Relaxed structures from a DFT study of a Si vacancy near the interface of pseudomorphic Si0.75Ge0.25 on Si(001)

They can include metastable forms and reference structures, such as a clean host or a free molecule. Learned potentials proposed many of the starting structures, and made any amorphous part.

A periodic cell (Ge30Si209, charge -3, net moment 1 μB), relaxed in r2SCAN:
239
Lattice="12.174 0 0 0 12.174 0 0 0 32.9198" pbc="T T T"
Si 7.914 0.598 0.689
Si 11.563 1.854 0.696
Si 3.037 3.033 0.715
Si 6.678 4.287 0.693
Ge 10.342 5.474 0.718
Si 1.828 6.685 0.714
Si 5.469 7.926 0.711
Ge 9.118 9.134 0.716
Ge 0.627 10.309 0.695
Si 4.268 11.567 0.72
Ge 0.021 0.029 2.099
Si 3.667 1.22 2.091
Ge 7.317 2.446 2.09
Si 10.977 3.634 2.114
Si 2.413 4.853 2.071
Si 6.111 6.111 2.063
Si 9.755 7.312 2.128
Si 1.237 8.483 2.119
Si 4.865 9.743 2.097
Si 8.479 10.981 2.096
Si 7.918 6.713 3.45
Si 1.876 0.612 3.483
Si 5.48 1.802 3.477
Si 9.174 3.032 3.489
Si 0.614 4.276 3.474
Ge 4.258 5.501 3.453
Si 11.588 7.897 3.488
Si 3.051 9.141 3.481
Si 6.682 10.359 3.476
Ge 10.315 11.57 3.51
Si 7.312 8.523 4.807
Si 10.99 9.713 4.846
Si 2.487 10.979 4.848
Si 6.108 0.012 4.861
Si 9.738 1.248 4.911
Ge 1.231 2.438 4.891
Ge 4.888 3.634 4.898
Ge 8.549 4.883 4.869
Si 0.02 6.082 4.872
Si 3.631 7.327 4.86
Si 1.841 6.69 6.243
Ge 5.502 7.894 6.231
Ge 9.153 9.086 6.224
Ge 0.64 10.371 6.245
Si 4.288 11.619 6.231
Si 7.911 0.65 6.252
Si 11.554 1.829 6.293
Si 3.057 3.051 6.313
Si 6.729 4.262 6.289
Si 10.4 5.471 6.273
Si 2.453 4.888 7.644
Si 9.748 7.257 7.645
Si 1.233 8.504 7.61
Ge 4.915 9.794 7.64
Ge 8.566 10.983 7.642
Si 0.027 0.033 7.67
Si 3.696 1.23 7.658
Si 7.334 2.455 7.655
Si 10.979 3.656 7.662
Si 6.115 6.066 7.653
Si 1.867 0.632 9.019
Si 5.525 1.852 9.03
Si 9.153 3.055 9.041
Si 0.636 4.275 9.019
Si 4.293 5.455 9.005
Si 7.939 6.667 9.016
Ge 11.579 7.927 9.033
Ge 3.033 9.149 9.031
Si 6.752 10.36 9.049
Si 10.405 11.581 9.054
Ge 6.187 0.026 10.446
Si 9.757 1.223 10.395
Si 1.28 2.464 10.376
Si 4.902 3.662 10.405
Si 8.537 4.881 10.414
Si 0.05 6.081 10.41
Ge 3.695 7.271 10.435
Ge 7.375 8.52 10.44
Si 2.411 10.99 10.413
Si 10.989 9.774 10.451
Ge 11.614 1.807 11.756
Si 3.076 3.065 11.773
Si 6.721 4.277 11.785
Ge 10.367 5.577 11.821
Si 1.836 6.679 11.807
Si 5.536 7.884 11.823
Si 0.642 10.349 11.813
Ge 4.267 11.575 11.799
Si 8.04 0.603 11.881
Si 9.201 9.184 11.866
Si 7.345 2.459 13.146
Si 3.633 1.248 13.16
Ge 10.976 3.666 13.188
Si 2.471 4.869 13.166
Si 6.149 6.089 13.2
Si 1.258 8.505 13.15
Ge 4.941 9.714 13.228
Si 0.009 12.156 13.186
Si 9.837 7.43 13.287
Si 8.701 10.977 13.315
Si 1.846 0.554 14.505
Ge 5.491 1.827 14.535
Si 9.101 3.09 14.549
Si 0.662 4.252 14.536
Si 4.29 5.496 14.542
Si 3.038 9.126 14.548
Si 7.974 6.758 14.569
Si 6.808 10.364 14.589
Ge 11.665 8.19 14.756
Si 10.583 11.462 14.767
Ge 9.693 1.214 15.888
Ge 1.197 2.385 15.91
Si 4.863 3.676 15.922
Si 8.527 4.907 15.918
Ge 0.041 6.093 15.899
Si 3.686 7.319 15.916
Si 2.138 10.845 15.879
Si 6.008 12.12 15.931
Si 7.493 8.591 15.978
Si 11.9 10.126 16.66
Si 5.553 7.947 17.248
Si 4.075 11.49 17.196
Si 7.837 0.569 17.291
Si 11.502 1.821 17.318
Si 3.045 3.034 17.281
Si 6.692 4.276 17.271
Si 10.343 5.495 17.291
Si 1.86 6.709 17.312
Si 9.43 9.241 17.302
Si 1.006 8.611 18.419
Si 12.014 11.99 18.428
Si 3.587 1.159 18.594
Si 7.259 2.421 18.623
Si 10.919 3.662 18.644
Si 2.421 4.856 18.637
Si 6.065 6.098 18.627
Si 9.712 7.325 18.644
Si 4.784 9.726 18.596
Si 8.469 10.919 18.65
Si 1.689 0.508 19.849
Si 2.881 9.12 19.857
Si 5.416 1.798 19.966
Si 9.087 3.032 19.992
Si 0.579 4.251 19.991
Si 4.234 5.473 19.987
Si 7.885 6.692 19.987
Si 11.558 7.883 19.974
Si 6.613 10.335 19.97
Si 10.291 11.569 19.981
Si 1.157 2.36 21.273
Si 4.828 3.631 21.334
Si 8.479 4.86 21.348
Si 3.565 7.326 21.282
Si 7.247 8.518 21.337
Si 10.915 9.722 21.319
Si 2.369 10.933 21.281
Si 6.039 12.161 21.34
Si 9.697 1.207 21.354
Si 12.145 6.074 21.354
Si 7.867 0.597 22.704
Si 11.53 1.815 22.697
Si 2.981 3.003 22.66
Si 6.652 4.241 22.703
Si 10.312 5.465 22.705
Si 1.794 6.686 22.701
Si 5.404 7.91 22.669
Si 9.089 9.123 22.69
Si 0.564 10.336 22.682
Si 4.193 11.551 22.669
Si 3.607 1.201 24.047
Si 2.397 4.841 24.04
Si 6.033 6.083 24.042
Si 4.821 9.734 24.044
Si 7.267 2.421 24.069
Si 10.927 3.641 24.066
Si 9.699 7.298 24.058
Si 1.181 8.517 24.057
Si 8.487 10.945 24.062
Si 12.141 12.161 24.057
Si 1.79 0.602 25.424
Si 5.436 1.811 25.419
Si 9.1 3.03 25.426
Si 0.579 4.256 25.425
Si 4.221 5.457 25.412
Si 7.869 6.686 25.412
Si 11.53 7.908 25.422
Si 3.007 9.125 25.421
Si 6.654 10.337 25.414
Si 10.316 11.558 25.425
Si 9.715 1.21 26.794
Si 1.193 2.432 26.79
Si 4.841 3.641 26.784
Si 8.49 4.862 26.782
Si 12.147 6.084 26.788
Si 3.621 7.292 26.775
Si 7.274 8.514 26.781
Si 10.931 9.734 26.789
Si 2.409 10.953 26.788
Si 6.056 12.163 26.785
Si 10.32 5.47 28.148
Si 5.451 7.899 28.142
Si 9.103 9.126 28.149
Si 7.884 0.6 28.151
Si 11.544 1.825 28.157
Si 3.022 3.04 28.155
Si 6.669 4.249 28.15
Si 1.803 6.694 28.151
Si 0.587 10.345 28.153
Si 4.235 11.56 28.156
Si 12.164 0 29.519
Si 3.638 1.218 29.523
Si 7.284 2.427 29.52
Si 10.939 3.653 29.525
Si 2.421 4.872 29.517
Si 6.063 6.078 29.514
Si 9.717 7.298 29.511
Si 1.206 8.523 29.519
Si 4.854 9.728 29.509
Si 8.504 10.954 29.519
Si 1.816 0.608 30.889
Si 5.463 1.824 30.895
Si 9.112 3.037 30.885
Si 0.602 4.263 30.885
Si 4.244 5.478 30.892
Si 7.89 6.692 30.875
Si 11.55 7.905 30.87
Si 3.04 9.123 30.884
Si 6.677 10.344 30.88
Si 10.338 11.57 30.879
Si 8.49 4.866 32.235
Si 0.014 6.097 32.244
Si 7.27 8.513 32.239
Si 10.948 9.735 32.217
Si 2.469 10.961 32.24
Si 9.739 1.218 32.257
Si 1.215 2.439 32.253
Si 4.853 3.653 32.262
Si 3.645 7.304 32.266
Si 6.082 12.169 32.256

A periodic cell (Ge30Si209, charge -4), relaxed in r2SCAN:
239
Lattice="12.174 0 0 0 12.174 0 0 0 32.9198" pbc="T T T"
Si 7.915 0.601 0.688
Si 11.563 1.859 0.695
Si 3.039 3.035 0.713
Si 6.679 4.29 0.69
Ge 10.344 5.479 0.716
Si 1.83 6.687 0.711
Si 5.471 7.928 0.709
Ge 9.121 9.138 0.714
Ge 0.629 10.311 0.692
Si 4.268 11.568 0.718
Ge 0.011 0.032 2.096
Si 3.657 1.221 2.088
Ge 7.308 2.449 2.09
Si 10.966 3.639 2.114
Si 2.403 4.855 2.068
Si 6.104 6.113 2.062
Si 9.746 7.316 2.13
Si 1.228 8.483 2.117
Si 4.855 9.744 2.096
Si 8.471 10.984 2.097
Ge 4.243 5.512 3.449
Si 7.904 6.726 3.45
Si 1.86 0.627 3.48
Si 5.464 1.814 3.474
Si 9.159 3.047 3.49
Si 0.596 4.293 3.471
Si 11.574 7.91 3.489
Si 3.034 9.151 3.479
Si 6.668 10.37 3.476
Ge 10.301 11.586 3.513
Si 7.29 8.534 4.807
Si 10.967 9.727 4.846
Si 2.461 10.991 4.84
Si 6.084 0.024 4.858
Si 9.715 1.265 4.912
Ge 1.201 2.455 4.886
Ge 4.861 3.644 4.896
Ge 8.522 4.897 4.873
Si 12.166 6.095 4.874
Si 3.603 7.336 4.858
Si 7.882 0.671 6.25
Si 1.809 6.71 6.245
Ge 5.471 7.912 6.226
Ge 9.127 9.108 6.226
Ge 0.613 10.396 6.244
Si 4.253 11.642 6.222
Si 11.525 1.86 6.298
Si 3.018 3.079 6.309
Si 6.694 4.282 6.292
Si 10.367 5.497 6.28
Si 3.644 1.254 7.642
Si 1.198 8.527 7.608
Ge 4.871 9.814 7.627
Ge 8.531 11.005 7.644
Si 12.164 0.059 7.669
Si 7.298 2.475 7.654
Si 10.947 3.688 7.673
Si 2.413 4.911 7.652
Si 6.065 6.084 7.655
Si 9.704 7.282 7.655
Si 1.822 0.668 9.02
Si 5.463 1.89 9.004
Si 9.117 3.084 9.042
Si 0.599 4.313 9.042
Si 4.241 5.492 9.021
Si 7.88 6.692 9.016
Ge 11.543 7.956 9.034
Ge 2.99 9.182 9.03
Si 6.7 10.387 9.032
Si 10.367 11.616 9.056
Ge 6.101 0.061 10.401
Si 9.725 1.258 10.402
Si 1.239 2.494 10.393
Si 4.852 3.689 10.402
Si 8.481 4.906 10.412
Si 0.015 6.13 10.435
Ge 7.28 8.542 10.431
Si 10.941 9.802 10.447
Si 2.36 11.024 10.41
Ge 3.632 7.314 10.455
Si 7.935 0.668 11.809
Ge 11.582 1.84 11.791
Si 3.035 3.105 11.788
Si 6.665 4.306 11.784
Ge 10.317 5.594 11.811
Si 9.121 9.198 11.812
Si 0.591 10.392 11.816
Ge 4.208 11.615 11.796
Si 1.785 6.747 11.86
Si 5.451 7.937 11.865
Si 7.306 2.496 13.146
Si 12.17 0.005 13.219
Si 3.598 1.283 13.165
Ge 10.951 3.716 13.215
Si 2.433 4.917 13.179
Si 6.071 6.107 13.196
Si 9.72 7.44 13.245
Si 1.212 8.601 13.217
Si 8.509 11.007 13.168
Ge 4.798 9.77 13.279
Ge 5.466 1.863 14.545
Si 1.841 0.616 14.553
Si 9.079 3.105 14.553
Si 0.639 4.332 14.563
Si 4.233 5.542 14.572
Si 7.896 6.737 14.554
Si 6.716 10.386 14.566
Si 10.319 11.572 14.55
Ge 11.551 8.131 14.687
Si 2.913 9.257 14.713
Si 6.086 0.002 15.937
Ge 9.731 1.259 15.909
Ge 1.199 2.461 15.923
Si 4.851 3.717 15.939
Si 8.512 4.912 15.922
Si 7.293 8.545 15.921
Ge 0.012 6.153 15.971
Si 3.599 7.369 15.952
Si 2.222 11.091 16.141
Si 11.01 10.02 16.18
Si 7.905 0.576 17.3
Si 11.657 1.53 17.306
Si 3.052 3.089 17.308
Si 6.698 4.276 17.283
Si 10.355 5.393 17.308
Si 5.462 7.942 17.279
Si 9.126 9.121 17.274
Si 4.238 11.592 17.256
Si 1.799 6.872 17.384
Si 0.277 11.297 17.972
Si 3.661 1.224 18.649
Si 7.315 2.422 18.632
Si 11.011 3.48 18.589
Si 2.416 4.939 18.646
Si 6.084 6.101 18.637
Si 9.764 7.271 18.635
Si 4.833 9.757 18.642
Si 1.118 8.816 18.656
Si 8.517 10.911 18.668
Si 1.756 0.389 19.764
Si 10.535 11.425 19.775
Si 5.496 1.81 19.994
Si 9.176 2.972 19.972
Si 0.616 4.186 19.971
Si 4.268 5.465 20.003
Si 7.931 6.671 19.989
Si 11.599 7.874 19.998
Si 3.022 9.103 20.009
Si 6.678 10.322 19.997
Si 9.832 1.074 21.22
Si 1.223 2.268 21.208
Si 4.879 3.624 21.348
Si 8.546 4.815 21.325
Si 0.006 6.02 21.331
Si 10.945 9.697 21.331
Si 2.464 10.949 21.336
Si 3.662 7.282 21.357
Si 7.308 8.493 21.355
Si 6.101 12.15 21.355
Si 7.986 0.552 22.644
Si 11.589 1.759 22.64
Si 3.021 2.956 22.635
Si 6.718 4.221 22.697
Si 10.359 5.433 22.701
Si 1.829 6.647 22.695
Si 5.489 7.877 22.717
Si 9.141 9.096 22.712
Si 0.62 10.311 22.675
Si 4.276 11.54 22.714
Si 7.348 2.377 24.028
Si 10.976 3.586 24.029
Si 2.435 4.796 24.023
Si 1.223 8.487 24.049
Si 0.014 12.133 24.045
Si 3.665 1.189 24.06
Si 6.107 6.045 24.066
Si 9.747 7.262 24.063
Si 4.884 9.71 24.07
Si 8.535 10.924 24.064
Si 1.835 0.579 25.417
Si 5.508 1.794 25.403
Si 9.153 3.002 25.41
Si 0.616 4.217 25.406
Si 4.263 5.424 25.4
Si 7.927 6.659 25.434
Si 11.575 7.881 25.421
Si 3.049 9.097 25.418
Si 6.709 10.321 25.43
Si 10.365 11.537 25.421
Si 9.752 1.186 26.789
Si 1.228 2.405 26.785
Si 4.89 3.616 26.775
Si 8.537 4.826 26.782
Si 0.01 6.049 26.776
Si 3.659 7.262 26.767
Si 7.319 8.492 26.79
Si 10.967 9.71 26.786
Si 2.442 10.928 26.783
Si 6.095 12.148 26.787
Si 3.059 3.021 28.143
Si 6.706 4.234 28.149
Si 10.358 5.448 28.147
Si 1.835 6.67 28.141
Si 5.483 7.882 28.138
Si 7.92 0.588 28.151
Si 11.576 1.808 28.154
Si 9.141 9.111 28.155
Si 0.618 10.328 28.15
Si 4.265 11.546 28.15
Si 3.659 1.201 29.519
Si 7.307 2.411 29.521
Si 10.966 3.633 29.526
Si 2.448 4.851 29.51
Si 6.089 6.062 29.511
Si 9.743 7.278 29.51
Si 1.228 8.501 29.511
Si 4.876 9.713 29.504
Si 8.527 10.941 29.52
Si 0.011 12.157 29.517
Si 1.833 0.6 30.886
Si 5.479 1.816 30.893
Si 9.13 3.031 30.886
Si 0.624 4.253 30.882
Si 4.263 5.469 30.888
Si 7.909 6.686 30.874
Si 11.57 7.895 30.868
Si 3.056 9.114 30.879
Si 6.694 10.337 30.877
Si 10.355 11.565 30.88
Si 8.497 4.859 32.234
Si 0.024 6.087 32.241
Si 7.278 8.507 32.236
Si 10.957 9.726 32.213
Si 2.476 10.952 32.236
Si 9.745 1.212 32.256
Si 1.223 2.43 32.252
Si 4.86 3.644 32.259
Si 3.653 7.296 32.262
Si 6.088 12.161 32.253

A periodic cell (Ge30Si209, charge -4), relaxed in r2SCAN:
239
Lattice="12.174 0 0 0 12.174 0 0 0 32.9198" pbc="T T T"
Si 7.916 0.597 0.688
Si 11.562 1.855 0.692
Si 3.038 3.031 0.711
Si 6.679 4.285 0.69
Ge 10.344 5.473 0.718
Si 1.83 6.682 0.713
Si 5.472 7.925 0.709
Ge 9.123 9.134 0.715
Ge 0.63 10.306 0.692
Si 4.269 11.564 0.717
Ge 0.013 0.023 2.094
Si 3.661 1.212 2.086
Ge 7.312 2.439 2.089
Si 10.972 3.628 2.114
Si 2.409 4.845 2.068
Si 6.108 6.104 2.062
Si 9.75 7.306 2.13
Si 1.231 8.473 2.118
Si 4.857 9.733 2.096
Si 8.473 10.973 2.096
Si 1.869 0.597 3.477
Si 5.473 1.785 3.471
Si 9.169 3.017 3.489
Si 0.61 4.262 3.472
Ge 4.254 5.483 3.451
Si 7.914 6.697 3.45
Si 11.584 7.879 3.491
Si 3.043 9.121 3.482
Si 6.675 10.337 3.475
Ge 10.31 11.555 3.51
Si 7.299 8.498 4.811
Si 10.978 9.693 4.845
Si 2.47 10.958 4.84
Si 9.727 1.23 4.908
Ge 1.22 2.418 4.887
Ge 4.877 3.609 4.897
Ge 8.537 4.862 4.872
Si 0.01 6.058 4.874
Si 3.615 7.3 4.862
Si 6.092 12.161 4.854
Si 7.896 0.615 6.241
Ge 5.486 7.856 6.235
Ge 9.143 9.056 6.225
Ge 0.628 10.342 6.245
Si 4.268 11.591 6.223
Si 11.544 1.802 6.291
Si 3.044 3.021 6.312
Si 6.717 4.228 6.291
Si 10.392 5.439 6.277
Si 1.829 6.653 6.251
Si 7.317 2.409 7.647
Si 9.731 7.221 7.644
Si 1.217 8.469 7.609
Ge 4.887 9.761 7.629
Ge 8.547 10.952 7.641
Si 0.009 0.002 7.668
Si 3.672 1.194 7.653
Si 10.971 3.62 7.668
Si 2.436 4.843 7.656
Si 6.084 6.018 7.662
Si 1.845 0.593 9.021
Si 5.501 1.814 9.019
Si 9.144 2.987 9.029
Si 0.625 4.223 9.042
Si 4.268 5.396 9.033
Si 7.916 6.617 9.002
Ge 11.566 7.881 9.033
Ge 3.014 9.107 9.033
Si 6.72 10.327 9.031
Si 10.389 11.541 9.053
Si 9.755 1.169 10.413
Si 1.261 2.402 10.409
Si 4.869 3.586 10.436
Si 8.498 4.803 10.376
Si 0.036 6.037 10.418
Ge 3.664 7.226 10.446
Ge 7.326 8.473 10.402
Si 10.969 9.728 10.446
Si 2.388 10.95 10.411
Ge 6.15 12.165 10.431
Ge 11.612 1.725 11.814
Si 3.047 2.974 11.831
Si 6.708 4.21 11.783
Ge 10.328 5.462 11.765
Si 1.814 6.632 11.837
Si 5.513 7.838 11.819
Si 9.149 9.125 11.81
Si 0.625 10.295 11.815
Ge 4.235 11.546 11.796
Si 7.999 0.568 11.857
Si 3.588 1.144 13.248
Si 7.344 2.409 13.165
Ge 10.969 3.61 13.208
Si 2.451 4.808 13.185
Si 6.107 6.02 13.177
Si 9.707 7.298 13.16
Si 1.25 8.481 13.179
Ge 4.895 9.68 13.198
Si 8.608 10.91 13.248
Si 0.038 12.058 13.255
Si 4.272 5.45 14.542
Si 7.913 6.669 14.546
Ge 11.54 7.907 14.548
Ge 5.485 1.799 14.551
Si 9.12 3.011 14.582
Si 0.656 4.186 14.563
Si 3.049 9.094 14.584
Si 6.746 10.331 14.566
Si 1.837 0.396 14.684
Si 10.458 11.402 14.679
Si 4.871 3.661 15.933
Si 8.533 4.853 15.926
Ge 0.052 6.031 15.935
Si 3.638 7.262 15.906
Si 7.306 8.498 15.917
Si 6.103 12.132 15.939
Ge 9.776 1.147 15.95
Ge 1.239 2.336 15.957
Si 11.154 9.625 16.172
Si 2.355 10.713 16.15
Si 7.9 0.571 17.315
Si 3.047 3.124 17.314
Si 6.696 4.274 17.283
Si 10.353 5.426 17.302
Si 1.76 6.999 17.298
Si 5.454 7.936 17.262
Si 9.139 9.088 17.262
Si 4.253 11.564 17.263
Si 11.624 1.648 17.386
Si 0.922 9.431 17.977
Si 3.636 1.244 18.634
Si 7.3 2.435 18.638
Si 10.979 3.574 18.644
Si 2.381 5.039 18.586
Si 6.069 6.114 18.629
Si 9.74 7.29 18.652
Si 4.861 9.771 18.652
Si 8.545 10.923 18.654
Si 0.103 11.874 18.667
Si 11.641 8.135 19.764
Si 2.85 9.273 19.772
Si 1.8 0.647 20.001
Si 5.46 1.854 19.992
Si 9.124 3.055 20
Si 0.602 4.339 19.968
Si 4.215 5.549 19.971
Si 7.896 6.714 19.99
Si 6.698 10.361 19.995
Si 10.364 11.587 20.011
Si 12.168 6.254 21.209
Si 3.554 7.446 21.217
Si 1.212 2.503 21.328
Si 4.844 3.707 21.327
Si 8.511 4.897 21.343
Si 10.928 9.744 21.339
Si 2.45 10.997 21.334
Si 6.082 0.024 21.351
Si 9.727 1.236 21.355
Si 7.288 8.541 21.357
Si 10.37 5.566 22.633
Si 1.802 6.763 22.641
Si 5.403 7.966 22.643
Si 7.902 0.638 22.714
Si 11.563 1.874 22.692
Si 3.031 3.089 22.701
Si 6.676 4.297 22.696
Si 9.115 9.155 22.716
Si 0.598 10.385 22.676
Si 4.253 11.599 22.713
Si 12.168 0.035 24.049
Si 10.955 3.724 24.022
Si 2.415 4.934 24.028
Si 6.043 6.139 24.027
Si 1.203 8.563 24.046
Si 3.644 1.258 24.062
Si 7.286 2.471 24.064
Si 9.726 7.33 24.061
Si 4.859 9.769 24.062
Si 8.508 10.983 24.073
Si 1.816 0.642 25.42
Si 5.466 1.859 25.431
Si 9.129 3.093 25.399
Si 0.601 4.306 25.405
Si 4.239 5.516 25.409
Si 7.884 6.724 25.404
Si 11.557 7.944 25.418
Si 3.028 9.16 25.419
Si 6.683 10.37 25.431
Si 10.344 11.6 25.42
Si 6.073 0.025 26.789
Si 9.734 1.259 26.773
Si 1.207 2.474 26.775
Si 4.852 3.687 26.781
Si 8.498 4.898 26.775
Si 12.163 6.118 26.785
Si 3.64 7.335 26.783
Si 7.298 8.542 26.787
Si 10.95 9.769 26.784
Si 2.425 10.987 26.784
Si 7.908 0.635 28.141
Si 11.56 1.857 28.145
Si 3.034 3.07 28.148
Si 6.681 4.279 28.149
Si 10.332 5.498 28.14
Si 5.471 7.928 28.148
Si 0.604 10.371 28.149
Si 1.819 6.719 28.15
Si 9.126 9.152 28.15
Si 4.25 11.587 28.155
Si 12.171 0.025 29.51
Si 3.643 1.241 29.518
Si 7.29 2.449 29.515
Si 10.945 3.675 29.518
Si 2.428 4.892 29.516
Si 6.073 6.1 29.516
Si 9.728 7.318 29.512
Si 1.215 8.544 29.517
Si 4.865 9.753 29.511
Si 8.517 10.981 29.512
Si 1.823 0.621 30.884
Si 5.47 1.837 30.891
Si 9.118 3.051 30.881
Si 0.607 4.276 30.881
Si 4.252 5.489 30.891
Si 7.9 6.707 30.875
Si 11.561 7.917 30.87
Si 3.049 9.135 30.883
Si 6.69 10.362 30.877
Si 10.349 11.586 30.875
Si 1.214 2.446 32.249
Si 8.492 4.874 32.233
Si 0.017 6.104 32.242
Si 7.274 8.524 32.236
Si 10.951 9.743 32.212
Si 2.47 10.969 32.236
Si 6.084 0.004 32.254
Si 9.739 1.227 32.253
Si 4.854 3.659 32.26
Si 3.647 7.311 32.265

A periodic cell (Ge30Si209, charge -4), relaxed in r2SCAN:
239
Lattice="12.174 0 0 0 12.174 0 0 0 32.9198" pbc="T T T"
Si 7.915 0.598 0.687
Si 11.563 1.854 0.694
Si 3.038 3.032 0.713
Si 6.677 4.286 0.691
Ge 10.341 5.474 0.716
Si 1.828 6.684 0.713
Si 5.47 7.926 0.71
Ge 9.119 9.134 0.714
Ge 0.627 10.308 0.693
Si 4.268 11.567 0.719
Ge 0.022 0.029 2.097
Si 3.668 1.219 2.09
Ge 7.319 2.446 2.088
Si 10.978 3.635 2.112
Si 2.414 4.853 2.069
Si 6.112 6.11 2.061
Si 9.755 7.312 2.127
Si 1.238 8.482 2.118
Si 4.865 9.743 2.096
Si 8.479 10.981 2.094
Si 7.918 6.713 3.447
Si 1.877 0.613 3.482
Si 5.481 1.803 3.474
Si 9.176 3.032 3.487
Si 0.614 4.278 3.471
Ge 4.258 5.501 3.451
Si 11.588 7.897 3.488
Si 3.051 9.142 3.479
Si 6.683 10.359 3.475
Ge 10.316 11.57 3.509
Si 7.314 8.523 4.805
Si 10.991 9.714 4.844
Si 2.489 10.98 4.846
Si 6.109 0.013 4.859
Si 9.739 1.249 4.909
Ge 1.23 2.44 4.888
Ge 4.889 3.634 4.897
Ge 8.549 4.883 4.867
Si 0.02 6.082 4.87
Si 3.631 7.328 4.858
Si 7.912 0.651 6.25
Si 1.841 6.691 6.242
Ge 5.503 7.895 6.23
Ge 9.154 9.086 6.223
Ge 0.641 10.372 6.243
Si 4.289 11.621 6.23
Si 11.555 1.83 6.292
Si 3.056 3.053 6.311
Si 6.73 4.263 6.289
Si 10.4 5.472 6.272
Si 2.454 4.889 7.642
Si 9.748 7.258 7.644
Si 1.233 8.505 7.609
Ge 4.917 9.795 7.639
Ge 8.567 10.984 7.641
Si 0.028 0.034 7.668
Si 3.695 1.232 7.654
Si 7.335 2.456 7.653
Si 10.979 3.657 7.66
Si 6.115 6.067 7.652
Si 1.868 0.634 9.017
Si 5.524 1.855 9.026
Si 9.154 3.056 9.04
Si 0.636 4.277 9.017
Si 4.293 5.456 9.004
Si 7.939 6.669 9.014
Ge 11.579 7.928 9.033
Ge 3.033 9.151 9.029
Si 6.753 10.362 9.048
Si 10.406 11.583 9.052
Ge 6.186 0.029 10.443
Si 9.757 1.224 10.393
Si 1.281 2.466 10.374
Si 4.902 3.663 10.404
Si 8.536 4.882 10.411
Si 0.05 6.082 10.41
Ge 3.694 7.272 10.433
Ge 7.374 8.521 10.44
Si 2.411 10.992 10.412
Si 10.988 9.776 10.45
Ge 11.616 1.807 11.755
Si 3.076 3.066 11.773
Si 6.722 4.277 11.784
Ge 10.366 5.579 11.82
Si 1.836 6.68 11.806
Si 5.536 7.885 11.823
Si 0.643 10.351 11.812
Ge 4.268 11.577 11.797
Si 8.039 0.605 11.878
Si 9.201 9.185 11.865
Si 7.346 2.46 13.144
Si 1.258 8.506 13.149
Si 3.632 1.249 13.159
Ge 10.975 3.667 13.187
Si 2.47 4.87 13.165
Si 6.148 6.089 13.197
Ge 4.941 9.715 13.227
Si 0.009 12.156 13.185
Si 9.837 7.43 13.286
Si 8.699 10.98 13.311
Si 1.847 0.552 14.504
Ge 5.491 1.827 14.533
Si 9.102 3.09 14.548
Si 0.661 4.253 14.534
Si 4.289 5.497 14.54
Si 3.038 9.127 14.547
Si 7.973 6.759 14.567
Si 6.808 10.365 14.588
Ge 11.664 8.191 14.754
Si 10.581 11.46 14.764
Ge 9.693 1.212 15.885
Ge 1.197 2.384 15.908
Si 4.862 3.677 15.92
Si 8.525 4.907 15.916
Ge 0.039 6.094 15.897
Si 3.684 7.319 15.914
Si 2.138 10.843 15.88
Si 6.008 12.12 15.931
Si 7.492 8.59 15.977
Si 11.901 10.125 16.663
Si 5.552 7.946 17.246
Si 4.075 11.489 17.194
Si 7.837 0.568 17.29
Si 11.502 1.819 17.316
Si 3.045 3.034 17.28
Si 6.691 4.274 17.269
Si 10.342 5.495 17.29
Si 1.858 6.71 17.311
Si 9.428 9.241 17.301
Si 1.007 8.611 18.419
Si 12.014 11.99 18.429
Si 3.588 1.158 18.592
Si 7.258 2.419 18.621
Si 10.918 3.661 18.642
Si 2.419 4.856 18.635
Si 6.064 6.096 18.624
Si 9.71 7.324 18.643
Si 4.784 9.725 18.595
Si 8.467 10.918 18.649
Si 1.689 0.508 19.847
Si 2.882 9.117 19.857
Si 5.416 1.795 19.965
Si 9.086 3.03 19.989
Si 0.579 4.249 19.989
Si 4.234 5.471 19.985
Si 7.884 6.69 19.986
Si 11.557 7.882 19.971
Si 6.612 10.333 19.969
Si 10.29 11.567 19.98
Si 1.157 2.358 21.27
Si 4.826 3.629 21.332
Si 8.477 4.857 21.346
Si 3.566 7.322 21.282
Si 7.246 8.515 21.335
Si 10.913 9.719 21.317
Si 2.369 10.931 21.279
Si 6.038 12.159 21.339
Si 9.696 1.205 21.352
Si 12.143 6.073 21.352
Si 7.867 0.594 22.703
Si 11.53 1.813 22.695
Si 2.981 3 22.659
Si 6.651 4.238 22.701
Si 10.311 5.463 22.703
Si 1.792 6.683 22.699
Si 5.404 7.905 22.669
Si 9.088 9.12 22.688
Si 0.564 10.332 22.68
Si 4.192 11.549 22.668
Si 3.607 1.198 24.046
Si 2.395 4.839 24.037
Si 6.033 6.079 24.042
Si 4.82 9.731 24.042
Si 7.265 2.418 24.067
Si 10.926 3.638 24.064
Si 9.697 7.295 24.057
Si 1.18 8.514 24.055
Si 8.486 10.942 24.061
Si 12.14 12.157 24.055
Si 1.789 0.599 25.422
Si 5.435 1.808 25.418
Si 9.098 3.026 25.424
Si 0.578 4.253 25.424
Si 4.22 5.454 25.409
Si 7.869 6.683 25.412
Si 11.528 7.905 25.42
Si 3.006 9.122 25.419
Si 6.653 10.334 25.412
Si 10.316 11.555 25.423
Si 9.714 1.207 26.791
Si 1.191 2.429 26.788
Si 4.84 3.638 26.782
Si 8.49 4.858 26.78
Si 12.146 6.081 26.786
Si 3.62 7.289 26.774
Si 7.272 8.511 26.779
Si 10.929 9.731 26.788
Si 2.408 10.95 26.786
Si 6.055 12.16 26.784
Si 7.884 0.597 28.149
Si 6.668 4.246 28.148
Si 10.319 5.467 28.146
Si 1.802 6.692 28.15
Si 5.45 7.897 28.141
Si 9.102 9.124 28.148
Si 11.543 1.823 28.155
Si 3.021 3.038 28.153
Si 0.586 10.343 28.151
Si 4.234 11.558 28.155
Si 3.637 1.216 29.521
Si 7.283 2.424 29.517
Si 10.939 3.65 29.524
Si 2.42 4.87 29.515
Si 6.062 6.075 29.512
Si 9.716 7.295 29.509
Si 1.205 8.521 29.518
Si 4.854 9.726 29.507
Si 8.503 10.952 29.518
Si 12.163 12.172 29.517
Si 1.816 0.606 30.887
Si 5.463 1.823 30.893
Si 9.111 3.035 30.884
Si 0.602 4.261 30.884
Si 4.243 5.476 30.891
Si 7.889 6.691 30.873
Si 11.549 7.903 30.869
Si 3.039 9.122 30.883
Si 6.677 10.343 30.878
Si 10.338 11.569 30.877
Si 8.489 4.865 32.233
Si 0.015 6.096 32.242
Si 7.27 8.512 32.236
Si 10.949 9.733 32.214
Si 2.469 10.96 32.238
Si 9.739 1.217 32.254
Si 1.216 2.438 32.251
Si 4.853 3.651 32.26
Si 3.645 7.303 32.265
Si 6.082 12.168 32.254
